Relaxed structures: Sr2Zr3O8

In Sr2Zr3O8, one Zr atom in 6 (site 2 of 2) was replaced by Sc or Hf. All runs used one cell of 26 atoms, in which the atoms and the lattice relaxed.

Sr2Zr3O8 (C2/m), relaxed in r2SCAN:
{"group": "C2/m", "cell": {"a": 11.857, "b": 6.581, "c": 5.493, "beta": 110.93}, "sites": [["O", "4i", 0.0966, 0, 0.4079], ["O", "4i", 0.1028, 0.5, 0.4535], ["O", "8j", 0.1037, 0.2163, 0.8916], ["Sr", "4i", 0.2199, 0.5, 0.158], ["Zr", "2a", 0, 0, 0], ["Zr", "4h", 0, 0.2631, 0.5]]}

Sc substituting for Zr (site 2 of 2) in Sr2Zr3O8 (C2/m), 1 in 6, spin-polarized, relaxed in r2SCAN:
26
Lattice="0 -6.5443 0 -5.9427 3.2722 0.112 -2.1736 3.2722 -10.2215" pbc="T T T"
Zr -8.082 0.023 -10.078
O -3.602 -1.86 -9.653
O -3.611 1.859 -9.646
Sr -5.795 3.292 -9.317
O -1.785 -3.314 -8.133
O -1.803 -0.014 -7.916
Sc -3.116 -1.596 -7.638
Zr -3.116 1.527 -7.638
O -4.429 -0.014 -7.361
O -4.447 3.23 -7.143
Sr -6.379 0.02 -5.848
O -2.629 -1.86 -5.623
O -2.621 1.859 -5.631
Zr -4.092 3.295 -5.087
O -5.508 -1.843 -4.477
O -5.507 1.864 -4.472
Sr -1.754 -0.002 -4.269
O -3.688 -3.262 -2.975
O -3.692 0.008 -2.732
Zr -5 -1.547 -2.471
Zr -5 1.568 -2.471
O -6.309 0.008 -2.211
O -6.313 3.283 -1.968
Sr -2.304 -3.274 -0.785
O -4.492 -1.843 -0.465
O -4.494 1.864 -0.471

Sc substituting for Zr (site 2 of 2) in Sr2Zr3O8 (C2/m), 1 in 6, spin-polarized, relaxed in PBEsol:
26
Lattice="0 -6.5261 0 -5.8786 3.263 0.1111 -2.1507 3.263 -10.1637" pbc="T T T"
Zr -2.144 -3.239 -10.134
O -3.579 -1.857 -9.6
O -3.585 1.854 -9.594
Sr -5.733 3.281 -9.263
O -1.763 -3.299 -8.087
O -1.773 -0.011 -7.855
Sc -3.083 -1.578 -7.595
Zr -3.083 1.507 -7.595
O -4.393 -0.011 -7.335
O -4.402 3.227 -7.103
Sr -6.31 0.018 -5.816
O -2.586 -1.857 -5.59
O -2.581 1.854 -5.596
Zr -4.021 -3.239 -5.056
O -5.455 -1.84 -4.453
O -5.452 1.86 -4.449
Sr -1.728 -0.003 -4.269
O -3.639 -3.254 -2.949
O -3.645 0.008 -2.728
Zr -4.947 -1.544 -2.458
Zr -4.947 1.564 -2.458
O -6.249 0.008 -2.187
O -6.254 3.272 -1.966
Sr -2.286 -3.266 -0.757
O -4.439 -1.84 -0.462
O -4.441 1.86 -0.466

Hf substituting for Zr (site 2 of 2) in Sr2Zr3O8 (C2/m), 1 in 6, relaxed in r2SCAN:
26
Lattice="0 -6.5642 0 -5.9282 3.2821 0.1012 -2.1871 3.2821 -10.2244" pbc="T T T"
Zr -2.188 -3.277 -10.222
O -3.62 -1.857 -9.633
O -3.618 1.859 -9.639
Sr -5.804 3.284 -9.346
O -1.81 -3.271 -8.133
O -1.819 -0.021 -7.905
Hf -3.122 -1.571 -7.643
Zr -3.122 1.539 -7.643
O -4.426 -0.021 -7.381
O -4.435 3.293 -7.153
Sr -6.369 0.002 -5.839
O -2.625 -1.857 -5.653
O -2.627 1.859 -5.647
Zr -4.057 -3.277 -5.064
O -5.491 -1.859 -4.481
O -5.489 1.864 -4.483
Sr -1.747 -0.001 -4.292
O -3.674 -3.278 -2.978
O -3.685 0.004 -2.74
Zr -4.993 -1.553 -2.48
Zr -4.993 1.56 -2.48
O -6.301 0.004 -2.22
O -6.312 3.287 -1.982
Sr -2.311 -3.283 -0.77
O -4.495 -1.859 -0.48
O -4.497 1.864 -0.478

Hf substituting for Zr (site 2 of 2) in Sr2Zr3O8 (C2/m), 1 in 6, relaxed in PBEsol:
26
Lattice="0 -6.5315 0 -5.8829 3.2658 0.1007 -2.1703 3.2658 -10.1734" pbc="T T T"
Zr -2.171 -3.261 -10.171
O -3.602 -1.848 -9.59
O -3.6 1.851 -9.595
Sr -5.756 3.267 -9.304
O -1.789 -3.258 -8.091
O -1.799 -0.018 -7.874
Hf -3.098 -1.562 -7.605
Zr -3.098 1.535 -7.605
O -4.398 -0.018 -7.335
O -4.408 3.274 -7.119
Sr -6.324 0.002 -5.805
O -2.595 -1.848 -5.619
O -2.597 1.851 -5.615
Zr -4.026 -3.261 -5.038
O -5.459 -1.85 -4.461
O -5.456 1.854 -4.463
Sr -1.729 0 -4.273
O -3.64 -3.262 -2.961
O -3.652 0.003 -2.735
Zr -4.955 -1.546 -2.468
Zr -4.955 1.553 -2.468
O -6.258 0.003 -2.2
O -6.269 3.27 -1.975
Sr -2.297 -3.266 -0.763
O -4.451 -1.85 -0.474
O -4.453 1.854 -0.473
